Relaxed surfaces of Ba2Ta2O7 (I4/mmm)

Miller indices refer to the conventional cell with roughly a = 4.0 Å, c = 20.7 Å. A slab's termination, or an adsorbate's site, needn't be the most stable one. Unless it was free, the lattice is the bulk crystal's, which may come from another functional.

A (001) slab (2 Ba, 7 O and 2 Ta atoms), relaxed in r2SCAN+rVV10:
11
Lattice="3.9732 0 0 0 3.9732 0 0 0 23.7808" pbc="T T F"
O 0 0 7.927
Ba 1.987 1.987 7.93
O 1.987 0 9.811
O 0 1.987 9.811
Ta 0 0 9.977
O 0 0 11.89
Ta 0 0 13.804
O 1.987 0 13.97
O 0 1.987 13.97
O 0 0 15.854
Ba 1.987 1.987 15.851

A (001) slab (4 Ba, 14 O and 4 Ta atoms), relaxed in r2SCAN+rVV10 with the first 12 atoms held:
22
Lattice="3.9732 0 0 0 3.9732 0 0 0 34.5012" pbc="T T F"
O 0 0 11.89
Ta 0 0 13.799
O 1.987 0 13.967
O 0 1.987 13.967
O 0 0 15.881
Ba 1.987 1.987 15.863
Ba 0 0 18.638
O 1.987 1.987 18.62
O 1.987 0 20.534
O 0 1.987 20.534
Ta 1.987 1.987 20.702
O 1.987 1.987 22.611
O 0 0 7.927
Ba 1.987 1.987 7.93
O 1.987 0 9.811
O 0 1.987 9.811
Ta 0 0 9.977
Ta 1.987 1.987 24.525
O 1.987 0 24.69
O 0 1.987 24.69
Ba 0 0 26.571
O 1.987 1.987 26.574
